Relaxed surfaces of Ge (P2/m)

Miller indices refer to the conventional cell with roughly a = 8.0 Å, b = 4.0 Å, c = 33.2 Å, beta = 93.4°. A slab's termination, or an adsorbate's site, needn't be the most stable one. Unless it was free, the lattice is the bulk crystal's, which may come from another functional.

A (001) slab (Ge92), relaxed in r2SCAN+rVV10 with the first 68 atoms held:
92
Lattice="7.9299 0 0 3.9649 7.9677 0 0 0 45.4008" pbc="T T F"
Ge 3.965 3.985 11.36
Ge 7.93 3.985 11.36
Ge 0 0.001 11.536
Ge 3.965 0.001 11.536
Ge 3.965 2.036 12.863
Ge 7.93 2.036 12.863
Ge 3.965 5.934 12.863
Ge 7.93 5.934 12.863
Ge 1.982 2.024 14.287
Ge 5.947 2.024 14.287
Ge 5.947 5.946 14.288
Ge 9.912 5.946 14.288
Ge 1.982 0.002 15.674
Ge 5.947 0.002 15.674
Ge 1.982 3.985 15.735
Ge 5.947 3.985 15.735
Ge 3.965 0.002 17.107
Ge 7.93 0.002 17.107
Ge 3.965 3.985 17.149
Ge 7.93 3.985 17.149
Ge 3.965 1.983 18.546
Ge 7.93 1.983 18.546
Ge 3.965 5.987 18.544
Ge 7.93 5.987 18.544
Ge 1.982 1.986 19.97
Ge 5.947 1.986 19.97
Ge 5.947 5.985 19.967
Ge 9.912 5.985 19.967
Ge 1.982 0 21.392
Ge 5.947 0 21.392
Ge 5.947 3.987 21.378
Ge 9.912 3.987 21.378
Ge 3.965 3.987 22.804
Ge 7.93 3.987 22.804
Ge 3.965 7.967 22.814
Ge 7.93 7.967 22.814
Ge 3.965 1.995 24.22
Ge 7.93 1.995 24.22
Ge 3.965 5.974 24.23
Ge 7.93 5.974 24.23
Ge 1.982 1.994 25.642
Ge 5.947 1.994 25.642
Ge 5.947 5.975 25.656
Ge 9.912 5.975 25.656
Ge 1.982 0.008 27.064
Ge 5.947 0.008 27.064
Ge 1.982 3.977 27.067
Ge 5.947 3.977 27.067
Ge 3.965 0.011 28.488
Ge 7.93 0.011 28.488
Ge 3.965 3.974 28.49
Ge 7.93 3.974 28.49
Ge 3.965 1.992 29.927
Ge 7.93 1.992 29.927
Ge 3.965 5.977 29.885
Ge 7.93 5.977 29.885
Ge 5.947 5.977 31.299
Ge 9.912 5.977 31.299
Ge 1.982 1.992 31.359
Ge 5.947 1.992 31.359
Ge 5.947 4.016 32.746
Ge 9.912 4.016 32.746
Ge 5.947 7.937 32.747
Ge 9.912 7.937 32.747
Ge 3.965 4.028 34.17
Ge 7.93 4.028 34.17
Ge 3.965 7.926 34.171
Ge 7.93 7.926 34.171
Ge 3.964 6.408 6.953
Ge 7.929 6.408 6.953
Ge 3.961 0.787 7.73
Ge 7.926 0.787 7.73
Ge 5.947 6.072 8.478
Ge 9.912 6.072 8.478
Ge 1.979 1.914 8.576
Ge 5.944 1.914 8.576
Ge 5.947 4.029 9.887
Ge 9.912 4.029 9.887
Ge 5.948 7.876 10.144
Ge 9.912 7.876 10.144
Ge 7.882 1.94 35.564
Ge 3.916 2.046 35.564
Ge 7.858 5.977 35.579
Ge 4.004 5.977 35.706
Ge 1.963 1.862 37.049
Ge 5.928 2.127 37.049
Ge 9.87 5.979 37.096
Ge 6.016 5.976 37.166
Ge 4.866 0.076 37.886
Ge 8.831 3.914 37.886
Ge 6.435 3.993 38.676
Ge 6.434 7.962 38.674

A (016) slab (Ge184), relaxed in r2SCAN+rVV10 with the first 92 atoms held:
184
Lattice="7.9677 0 0 -1.9941 40.7892 0 0 0 24.8784" pbc="T T F"
Ge 1.881 14.046 10.171
Ge 6.085 14.045 10.171
Ge 3.983 17.457 10.18
Ge -0.001 17.6 10.282
Ge 2.022 20.991 10.277
Ge 5.943 20.991 10.277
Ge -0.002 24.438 10.311
Ge 3.983 24.472 10.336
Ge 1.983 27.917 10.369
Ge 5.982 27.92 10.37
Ge 0.001 31.386 10.419
Ge 3.98 31.378 10.413
Ge 3.985 0.958 10.537
Ge 5.973 34.839 10.458
Ge 1.993 34.851 10.466
Ge -0.011 38.308 10.507
Ge 3.993 38.309 10.509
Ge 0.002 1.007 10.572
Ge 2.036 4.447 10.601
Ge 5.934 4.447 10.601
Ge 0.001 7.81 10.575
Ge 3.985 8.009 10.718
Ge 1.3 11.563 10.829
Ge 6.667 11.562 10.829
Ge 3.983 15.116 10.939
Ge -0.001 15.315 11.083
Ge 2.034 18.678 11.057
Ge 5.932 18.678 11.057
Ge -0.002 22.118 11.086
Ge 3.983 22.167 11.121
Ge 1.98 25.605 11.149
Ge 5.985 25.607 11.15
Ge 0 29.075 11.2
Ge 3.981 29.063 11.192
Ge 1.993 32.537 11.245
Ge 5.972 32.528 11.239
Ge -0.008 35.995 11.287
Ge 3.991 35.997 11.289
Ge 1.991 39.442 11.322
Ge 5.975 39.477 11.347
Ge 2.024 2.134 11.381
Ge 5.946 2.134 11.381
Ge 0.001 5.525 11.375
Ge 3.985 5.668 11.478
Ge 1.883 9.08 11.487
Ge 6.087 9.079 11.487
Ge 1.881 11.733 13.392
Ge 6.085 11.733 13.391
Ge 3.983 15.144 13.401
Ge -0.001 15.287 13.503
Ge 2.022 18.679 13.498
Ge 5.943 18.678 13.497
Ge -0.002 22.125 13.532
Ge 3.983 22.16 13.556
Ge 1.983 25.604 13.589
Ge 5.982 25.607 13.591
Ge 0.001 29.073 13.639
Ge 3.98 29.065 13.634
Ge 1.993 32.538 13.687
Ge 5.973 32.527 13.678
Ge -0.011 35.995 13.728
Ge 3.993 35.997 13.729
Ge 2.036 2.134 13.822
Ge 5.934 2.134 13.822
Ge 0.001 5.497 13.796
Ge 1.991 39.435 13.757
Ge 5.975 39.484 13.792
Ge 3.985 5.697 13.939
Ge 6.667 9.25 14.049
Ge 1.3 9.25 14.05
Ge 3.983 12.803 14.16
Ge -0.001 13.002 14.303
Ge 2.034 16.366 14.278
Ge 5.932 16.365 14.277
Ge -0.002 19.805 14.307
Ge 3.983 19.854 14.342
Ge 1.98 23.292 14.37
Ge 5.985 23.294 14.371
Ge 0 26.762 14.421
Ge 3.981 26.751 14.412
Ge 1.993 30.224 14.466
Ge 5.972 30.216 14.46
Ge -0.008 33.682 14.508
Ge 3.991 33.685 14.51
Ge 1.991 37.13 14.543
Ge 0.001 3.213 14.596
Ge 5.975 37.164 14.567
Ge 0.03 40.611 14.602
Ge 3.952 40.61 14.601
Ge 3.985 3.356 14.699
Ge 1.883 6.767 14.708
Ge 6.087 6.767 14.707
Ge 6.005 16.076 6.588
Ge 4.007 19.624 6.551
Ge 5.986 23.189 6.631
Ge 0.027 26.698 6.662
Ge 2.028 30.187 6.727
Ge 3.923 33.678 6.741
Ge 1.984 37.145 6.73
Ge 3.99 3.442 6.865
Ge 0.003 3.493 6.905
Ge 4.014 10.481 7.079
Ge 0.022 10.359 7.253
Ge 2.007 16.1 7.498
Ge -0.063 19.757 7.543
Ge 1.899 23.243 7.588
Ge 3.886 26.757 7.637
Ge -0.119 17.323 7.746
Ge 4.139 17.345 7.712
Ge 5.88 30.253 7.67
Ge 0.035 33.733 7.709
Ge 5.988 37.178 7.682
Ge -0.02 40.669 7.732
Ge 1.205 13.811 7.765
Ge 6.625 13.919 7.795
Ge 2.14 20.803 7.765
Ge 5.785 20.945 7.773
Ge 4.089 24.324 7.818
Ge -0.192 24.474 7.823
Ge 3.991 40.668 7.753
Ge 2.052 6.762 7.863
Ge 5.943 6.767 7.886
Ge 6.085 27.817 7.852
Ge 1.799 27.977 7.88
Ge 0.116 31.298 7.899
Ge 3.798 31.48 7.927
Ge 3.98 1.219 8.012
Ge 5.811 34.765 7.952
Ge 2.126 34.946 7.956
Ge 0.163 38.261 8.017
Ge 3.841 38.254 7.999
Ge -0.003 1.255 8.053
Ge 2.027 4.339 8.113
Ge 5.952 4.342 8.115
Ge 0.015 8.037 8.052
Ge 6.021 11.502 8.094
Ge 3.993 8.214 8.211
Ge 2.004 11.441 8.154
Ge 5.963 9.371 16.724
Ge 3.975 12.598 16.667
Ge 1.947 9.31 16.784
Ge -0.015 12.775 16.827
Ge 2.016 16.471 16.763
Ge 5.94 16.473 16.765
Ge 0.003 19.558 16.825
Ge 3.987 19.594 16.866
Ge 2.133 23.347 16.879
Ge 5.811 23.34 16.861
Ge 3.847 26.655 16.922
Ge 0.163 26.837 16.927
Ge 2.025 14.045 16.992
Ge 5.915 14.051 17.015
Ge 2.175 30.121 16.951
Ge 5.858 30.303 16.979
Ge 4.175 33.624 16.999
Ge -0.111 33.784 17.027
Ge 5.828 0.009 17.113
Ge 0.119 3.49 17.132
Ge 1.343 6.894 17.083
Ge 6.762 7.001 17.113
Ge 1.983 20.933 17.125
Ge 5.994 20.932 17.147
Ge -1.803 37.127 17.056
Ge 1.885 37.278 17.06
Ge 0.189 40.657 17.105
Ge 3.829 3.468 17.166
Ge -0.014 24.423 17.196
Ge 5.938 27.869 17.169
Ge 0.094 31.348 17.208
Ge 2.088 34.844 17.241
Ge 0.063 1.055 17.336
Ge 4.075 38.359 17.29
Ge 5.961 4.712 17.381
Ge -0.022 10.453 17.625
Ge 3.954 10.332 17.8
Ge -0.003 17.32 17.973
Ge 3.978 17.37 18.014
Ge 3.989 24.456 18.148
Ge 2.051 27.924 18.137
Ge 3.946 31.415 18.152
Ge 5.946 34.904 18.217
Ge -0.012 38.412 18.247
Ge 3.96 1.188 18.327
Ge 1.962 4.737 18.29

A (210) slab (Ge184), relaxed in r2SCAN+rVV10 with the first 68 atoms held:
184
Lattice="11.2413 0 0 -1.4134 33.1631 0 0 0 25.1127" pbc="T T F"
Ge 2.811 18.689 10.543
Ge 8.429 18.675 10.54
Ge -0.008 21.519 10.654
Ge 5.627 21.52 10.669
Ge -0.492 33.125 10.665
Ge 2.809 24.327 10.781
Ge 8.431 24.387 10.784
Ge 0.03 27.195 10.933
Ge 5.59 27.197 10.872
Ge 8.43 29.91 11.018
Ge 2.81 30.155 11.028
Ge 4.221 2.888 11.277
Ge 9.842 3.134 11.287
Ge 1.441 5.847 11.433
Ge 7.001 5.849 11.372
Ge 4.222 8.717 11.524
Ge 9.842 8.657 11.521
Ge 1.404 11.524 11.636
Ge 6.109 33.082 11.64
Ge 7.039 11.525 11.651
Ge 4.22 14.355 11.762
Ge 9.843 14.369 11.765
Ge 1.413 17.205 11.886
Ge 7.03 17.195 11.883
Ge 4.227 20.039 12.01
Ge 9.837 20.036 12
Ge 1.411 22.854 12.124
Ge 7.032 22.897 12.127
Ge 4.199 25.714 12.224
Ge 9.864 25.713 12.268
Ge 7.032 28.463 12.363
Ge 1.411 28.638 12.37
Ge 9.764 31.416 12.41
Ge -0.066 1.516 12.547
Ge 4.3 31.409 12.566
Ge 5.711 1.509 12.702
Ge 2.823 4.286 12.743
Ge 8.444 4.462 12.75
Ge 5.611 7.212 12.845
Ge 0.035 7.21 12.889
Ge 8.443 10.028 12.986
Ge 2.823 10.071 12.988
Ge 0.007 12.886 13.102
Ge 5.638 12.888 13.113
Ge 2.821 15.72 13.226
Ge 8.445 15.73 13.23
Ge 5.632 18.555 13.348
Ge 0.014 18.57 13.35
Ge 2.83 21.401 13.477
Ge 8.436 21.399 13.462
Ge 7.953 33.005 13.473
Ge 0.013 24.208 13.588
Ge 5.634 24.268 13.591
Ge 2.793 27.078 13.68
Ge 8.474 27.075 13.74
Ge 5.634 29.791 13.826
Ge 0.013 30.036 13.836
Ge 1.424 2.769 14.085
Ge 7.045 3.015 14.095
Ge 4.204 5.73 14.18
Ge 9.886 5.728 14.241
Ge 7.045 8.538 14.329
Ge 1.425 8.598 14.332
Ge 9.848 11.405 14.444
Ge 3.312 32.963 14.448
Ge 4.242 11.406 14.458
Ge 1.423 14.236 14.57
Ge 7.046 14.25 14.573
Ge 0.27 7.016 6.911
Ge 8.877 3.846 7.027
Ge 5.091 7.876 6.97
Ge 6.003 12.769 7.186
Ge 8.769 15.541 7.344
Ge 2.436 16.416 7.385
Ge 5.216 19.178 7.503
Ge 0.191 31.763 7.523
Ge 1.892 5.239 7.662
Ge 6.049 24.121 7.734
Ge 8.751 26.94 7.839
Ge 3.416 9.571 7.861
Ge 7.585 10.95 7.91
Ge 2.491 27.873 7.914
Ge 2.366 33.129 8.047
Ge 10.215 1.859 8.062
Ge 10.508 13.866 8.056
Ge 0.669 17.995 8.242
Ge 3.587 20.918 8.342
Ge 9.789 5.866 8.408
Ge 7.684 22.331 8.435
Ge 6.326 29.674 8.422
Ge 1.16 3.061 8.49
Ge 4.07 6.106 8.487
Ge 0.588 29.538 8.476
Ge 1.261 8.65 8.6
Ge 6.825 8.723 8.608
Ge -0.66 25.314 8.551
Ge 9.28 32.65 8.645
Ge 4.295 11.71 8.715
Ge 7.233 3.535 8.758
Ge 9.767 11.647 8.782
Ge 7.04 14.425 8.815
Ge 1.455 14.624 8.875
Ge 9.724 17.196 8.998
Ge 4.158 17.395 8.969
Ge 6.934 20.087 9.117
Ge 1.383 20.177 9.082
Ge 9.888 23.048 9.216
Ge 4.323 23.077 9.233
Ge 7.051 25.806 9.342
Ge 1.559 26.01 9.389
Ge 9.823 28.517 9.481
Ge 4.249 28.842 9.513
Ge 2.734 1.61 9.683
Ge 7.136 31.601 9.689
Ge 1.404 31.681 9.828
Ge 8.385 1.771 9.881
Ge 5.409 4.577 9.892
Ge 8.408 7.304 9.918
Ge -0.041 4.653 9.974
Ge 2.763 7.388 10.118
Ge -0.005 10.144 10.11
Ge 5.599 10.208 10.203
Ge 2.799 13.008 10.209
Ge 8.372 13.072 10.345
Ge 5.62 15.847 10.287
Ge -0.011 15.858 10.46
Ge 4.245 17.066 14.653
Ge 9.856 17.078 14.825
Ge 7.104 19.853 14.767
Ge 1.435 19.916 14.903
Ge 9.877 22.717 14.91
Ge 4.239 22.781 15.003
Ge 1.471 25.537 14.995
Ge 4.275 28.272 15.138
Ge 7.068 25.621 15.195
Ge -1.175 28.348 15.221
Ge 7.09 31.154 15.232
Ge 2.83 1.243 15.284
Ge 8.339 1.324 15.424
Ge 1.5 31.314 15.43
Ge -0.015 4.083 15.599
Ge 5.653 4.408 15.631
Ge 2.675 6.915 15.724
Ge 8.424 7.118 15.771
Ge -0.089 9.848 15.88
Ge 5.588 9.877 15.897
Ge 2.851 12.748 16.031
Ge 8.542 12.837 15.995
Ge 0.076 15.529 16.144
Ge 5.751 15.728 16.114
Ge 2.779 18.301 16.237
Ge 8.435 18.5 16.298
Ge 5.709 21.277 16.331
Ge -0.061 21.215 16.398
Ge 8.242 29.39 16.355
Ge 6.195 0.274 16.468
Ge 8.65 24.201 16.505
Ge 2.973 24.275 16.512
Ge 3.646 3.387 16.637
Ge 4.894 7.611 16.561
Ge 0.164 26.819 16.626
Ge 3.074 29.863 16.623
Ge 9.15 3.251 16.691
Ge 7.791 10.593 16.677
Ge 5.686 27.059 16.705
Ge 0.647 12.006 16.77
Ge 3.565 14.93 16.871
Ge 4.967 19.058 17.057
Ge 5.261 31.066 17.051
Ge 0.454 32.959 17.066
Ge 1.743 5.052 17.199
Ge 7.891 21.975 17.203
Ge 6.725 5.984 17.274
Ge 0.818 23.354 17.252
Ge 9.426 8.803 17.379
Ge 2.342 27.685 17.451
Ge 4.043 1.161 17.59
Ge 10.259 13.747 17.61
Ge 1.798 16.509 17.727
Ge 6.706 17.383 17.768
Ge 9.472 20.155 17.927
Ge -0.856 25.048 18.143
Ge 6.598 29.079 18.086
Ge 3.964 25.908 18.202

A (001) slab (Ge92), relaxed in r2SCAN+rVV10:
92
Lattice="7.9299 0 0 0 7.9677 0 0 0 47.0339" pbc="T T F"
Ge 0 1.333 6.764
Ge 0 6.627 6.759
Ge 1.393 1.935 8.704
Ge 6.537 1.935 8.704
Ge 1.393 6.03 8.701
Ge 6.537 6.03 8.701
Ge 1.858 3.983 9.96
Ge 6.072 3.983 9.96
Ge 1.965 7.965 10.056
Ge 5.965 7.965 10.056
Ge 3.965 3.982 11.278
Ge 3.965 7.966 11.437
Ge 0 -0.001 11.514
Ge 0 3.982 11.548
Ge 3.965 2.027 12.798
Ge 3.965 5.937 12.798
Ge 0 1.99 12.933
Ge 0 5.975 12.932
Ge 2.017 2.001 14.287
Ge 5.913 2.001 14.287
Ge 2.016 5.964 14.287
Ge 5.914 5.964 14.287
Ge 2.001 3.983 15.715
Ge 5.929 3.983 15.715
Ge 2.017 7.966 15.694
Ge 5.912 7.966 15.694
Ge 0 3.983 17.115
Ge 0 7.966 17.086
Ge 3.965 3.983 17.156
Ge 3.965 7.966 17.155
Ge 0 1.984 18.524
Ge 0 5.982 18.525
Ge 3.965 1.99 18.565
Ge 3.965 5.975 18.567
Ge 1.971 1.988 19.968
Ge 5.959 1.988 19.968
Ge 1.971 5.977 19.969
Ge 5.959 5.977 19.969
Ge 1.974 0 21.388
Ge 5.956 0 21.388
Ge 1.972 3.982 21.382
Ge 5.958 3.982 21.382
Ge 0 0 22.821
Ge 3.965 -0.001 22.8
Ge 0 3.981 22.819
Ge 3.965 3.982 22.794
Ge 0 1.991 24.24
Ge 3.965 1.992 24.214
Ge 0 5.974 24.234
Ge 3.965 5.973 24.213
Ge 1.991 5.974 25.646
Ge 5.939 5.974 25.646
Ge 1.993 1.992 25.651
Ge 5.937 1.992 25.651
Ge 1.994 3.985 27.066
Ge 5.936 3.985 27.066
Ge 1.994 7.964 27.065
Ge 5.936 7.964 27.065
Ge 0 3.984 28.469
Ge 3.965 3.99 28.51
Ge 0 7.966 28.467
Ge 3.965 7.96 28.509
Ge 0 1.99 29.878
Ge 3.965 1.991 29.919
Ge 0 5.975 29.879
Ge 3.965 5.975 29.948
Ge 1.964 1.991 31.319
Ge 5.966 1.991 31.319
Ge 1.948 5.975 31.34
Ge 5.982 5.975 31.34
Ge 1.949 0.009 32.747
Ge 5.981 0.009 32.747
Ge 1.948 3.973 32.747
Ge 5.982 3.973 32.747
Ge 3.965 3.983 34.101
Ge 3.965 7.966 34.102
Ge 0 0.036 34.236
Ge 0 3.947 34.236
Ge 3.965 1.991 35.486
Ge 3.965 5.974 35.52
Ge 0 5.975 35.597
Ge 0 1.991 35.756
Ge 2 5.976 36.978
Ge 5.93 5.976 36.978
Ge 2.107 1.991 37.074
Ge 5.823 1.991 37.074
Ge 2.572 4.039 38.33
Ge 5.358 4.039 38.33
Ge 2.572 7.912 38.333
Ge 5.358 7.912 38.333
Ge 3.965 4.64 40.27
Ge 3.965 7.315 40.275

A (310) slab (Ge230), relaxed in r2SCAN+rVV10:
230
Lattice="14.3168 0 0 -1.1098 33.1746 0 0 0 24.9561" pbc="T T F"
Ge 3.023 10.75 7.074
Ge 8.08 18.227 7.073
Ge -0.176 19.016 7.079
Ge 11.312 9.314 7.175
Ge 4.127 3.603 7.362
Ge 12.865 5.585 7.385
Ge 8.147 23.528 7.354
Ge -0.078 24.716 7.364
Ge 6.832 6.741 7.526
Ge 6.966 28.402 7.548
Ge 0.958 12.124 7.628
Ge 12.243 20.669 7.635
Ge 0.86 29.404 7.603
Ge 4.717 32.412 7.66
Ge 5.747 13.544 7.763
Ge 13.549 0.354 7.941
Ge 10.889 4.03 7.933
Ge 12.222 26.147 7.923
Ge 5.071 26.79 7.916
Ge 12.975 11.302 8.004
Ge 9.942 19.909 8.013
Ge 11.039 15.429 8.226
Ge 9.883 25.375 8.236
Ge 5.68 1.655 8.314
Ge 8.597 4.867 8.263
Ge 3.91 15.131 8.299
Ge 3.828 20.812 8.33
Ge 2.74 27.607 8.33
Ge 12.913 17.179 8.465
Ge 5.916 19.055 8.46
Ge 2.035 3.382 8.572
Ge 13.025 22.864 8.634
Ge 6.021 24.486 8.561
Ge 2.123 9.158 8.669
Ge 9.434 9.799 8.674
Ge 1.614 14.31 8.689
Ge 8.737 16.306 8.689
Ge 4.838 5.656 8.781
Ge 11.769 7.38 8.848
Ge 13.184 28.301 8.833
Ge 2.698 32.734 8.843
Ge 11.6 1.788 8.868
Ge 1.461 19.987 8.899
Ge 5.877 30.278 8.945
Ge 4.437 11.727 9.003
Ge 8.696 21.751 9.126
Ge 11.009 31.904 9.078
Ge 11.684 13.132 9.162
Ge 8.452 27.175 9.24
Ge -0.041 4.581 9.258
Ge 7.369 8.516 9.322
Ge 1.391 25.714 9.252
Ge 4.442 17.283 9.411
Ge 7.404 3.015 9.46
Ge 7.172 14.549 9.622
Ge 4.373 22.908 9.627
Ge 1.055 31.052 9.577
Ge 11.471 18.755 9.715
Ge 3.058 7.178 9.82
Ge 0.141 10.136 9.755
Ge 2.533 1.427 9.904
Ge 0.037 15.795 9.917
Ge 10.083 5.965 10.025
Ge 11.423 24.213 9.955
Ge 4.16 28.817 10.071
Ge 11.557 29.694 10.051
Ge 9.961 11.658 10.156
Ge 0.013 21.538 10.249
Ge -0.658 32.95 10.24
Ge 7.112 20.235 10.272
Ge 10.309 -0.001 10.401
Ge 5.69 10.102 10.425
Ge 2.838 12.956 10.428
Ge 2.679 18.585 10.547
Ge 6.942 25.7 10.494
Ge 12.858 3.029 10.575
Ge 5.735 4.349 10.667
Ge 12.826 8.58 10.716
Ge 9.829 17.259 10.721
Ge -0.065 27.058 10.684
Ge 7.156 31.494 10.703
Ge 2.61 24.262 10.789
Ge 1.252 5.899 10.947
Ge 9.699 28.398 10.938
Ge 12.791 14.293 11.03
Ge 5.629 15.858 11.042
Ge 9.771 22.8 11.056
Ge 8.455 1.636 11.162
Ge 8.39 7.267 11.204
Ge 8.248 13.015 11.26
Ge 12.672 20.1 11.375
Ge 5.448 21.567 11.41
Ge 2.486 30.072 11.361
Ge 3.959 2.841 11.488
Ge 1.189 11.531 11.5
Ge 11.216 4.479 11.646
Ge 4.034 8.674 11.588
Ge 12.571 25.59 11.647
Ge 5.291 27.158 11.56
Ge 11.155 10.062 11.702
Ge 1.07 17.142 11.683
Ge 12.434 31.269 11.758
Ge 8.208 18.684 11.868
Ge 0.99 22.896 12.024
Ge 13.809 1.342 12.075
Ge 3.956 14.375 12.078
Ge 11.067 15.658 12.116
Ge 8.09 24.222 12.11
Ge 3.797 19.996 12.25
Ge 8.089 29.759 12.17
Ge 6.779 5.819 12.341
Ge 6.66 11.443 12.275
Ge 13.996 7.204 12.391
Ge 0.961 28.473 12.428
Ge 5.937 33.047 12.376
Ge 2.364 4.371 12.529
Ge 3.645 25.64 12.566
Ge 10.862 27.025 12.615
Ge 10.594 32.972 12.58
Ge 13.845 12.848 12.706
Ge 10.981 21.401 12.681
Ge 9.552 3.085 12.786
Ge 9.551 8.622 12.846
Ge 6.575 17.187 12.84
Ge 2.334 9.949 12.932
Ge 13.685 18.469 12.878
Ge 3.832 31.502 12.881
Ge 9.433 14.16 13.088
Ge 5.208 1.575 13.198
Ge 5.07 7.254 13.309
Ge 2.254 15.702 13.273
Ge 6.486 22.782 13.255
Ge 6.425 28.365 13.31
Ge 12.351 5.686 13.396
Ge -0.709 24.17 13.368
Ge 12.193 11.277 13.547
Ge 2.135 21.313 13.456
Ge -0.634 30.003 13.469
Ge 0.838 2.772 13.595
Ge 4.97 12.744 13.581
Ge 9.394 19.829 13.696
Ge 9.251 25.577 13.752
Ge 9.187 31.208 13.794
Ge 7.87 10.044 13.9
Ge 12.013 16.986 13.914
Ge 4.851 18.551 13.927
Ge 7.942 4.446 14.018
Ge 2.072 26.945 14.01
Ge 0.714 8.582 14.167
Ge 7.812 15.585 14.235
Ge 4.815 24.264 14.241
Ge 10.485 1.35 14.253
Ge 3.39 5.786 14.272
Ge 11.907 28.495 14.289
Ge 0.645 14.259 14.409
Ge 4.783 29.815 14.381
Ge 10.699 7.144 14.462
Ge 0.487 19.888 14.528
Ge 11.952 22.742 14.531
Ge 7.332 32.845 14.556
Ge 3.312 11.306 14.707
Ge 10.529 12.609 14.684
Ge 2.873 33.068 14.717
Ge 7.68 21.186 14.8
Ge 6.084 3.15 14.905
Ge 13.481 4.027 14.885
Ge 7.558 26.879 14.931
Ge 6.219 8.631 15.001
Ge 3.288 17.049 15.039
Ge 0.267 25.666 15.136
Ge 0.791 31.417 15.052
Ge 6.17 14.089 15.241
Ge 3.184 22.708 15.201
Ge 13.269 9.936 15.329
Ge 10.47 18.295 15.334
Ge 2.269 1.792 15.379
Ge 13.199 15.562 15.545
Ge 10.238 29.829 15.496
Ge 10.272 24.328 15.634
Ge 9.19 5.669 15.716
Ge 1.934 7.13 15.704
Ge 3.366 28.263 15.698
Ge 8.946 11.093 15.83
Ge 5.957 19.712 15.794
Ge 6.632 0.94 15.878
Ge 11.765 2.566 16.011
Ge 13.205 21.117 15.953
Ge 0.626 0.11 16.113
Ge 4.458 4.543 16.123
Ge 1.864 12.857 16.057
Ge 5.872 25.464 16.108
Ge 6.042 31.056 16.088
Ge 12.803 27.189 16.176
Ge 4.616 9.98 16.322
Ge 8.905 16.538 16.268
Ge 1.711 18.534 16.267
Ge 8.207 23.045 16.282
Ge 1.202 23.686 16.287
Ge 11.62 8.358 16.395
Ge 1.29 29.462 16.384
Ge 11.726 13.789 16.496
Ge 4.728 15.665 16.491
Ge 0.585 5.237 16.626
Ge 13.813 12.032 16.626
Ge 11.961 31.189 16.643
Ge 7.758 7.469 16.72
Ge 6.602 17.415 16.73
Ge -0.586 17.713 16.657
Ge 9.044 27.977 16.693
Ge 7.699 12.935 16.943
Ge 12.57 6.054 17.04
Ge 5.419 6.698 17.033
Ge 4.666 21.542 16.953
Ge 6.753 28.814 17.023
Ge 4.092 32.49 17.015
Ge 11.895 19.3 17.193
Ge 12.924 0.432 17.296
Ge 5.398 12.175 17.321
Ge 2.367 20.72 17.328
Ge 2.465 3.44 17.353
Ge 10.675 4.442 17.408
Ge 10.809 26.103 17.43
Ge 3.403 8.128 17.592
Ge 9.494 9.316 17.602
Ge 4.776 27.259 17.571
Ge -0.802 29.241 17.594
Ge 6.329 23.53 17.781
Ge 3.5 13.828 17.877
Ge 9.561 14.617 17.883
Ge 0.302 22.094 17.882
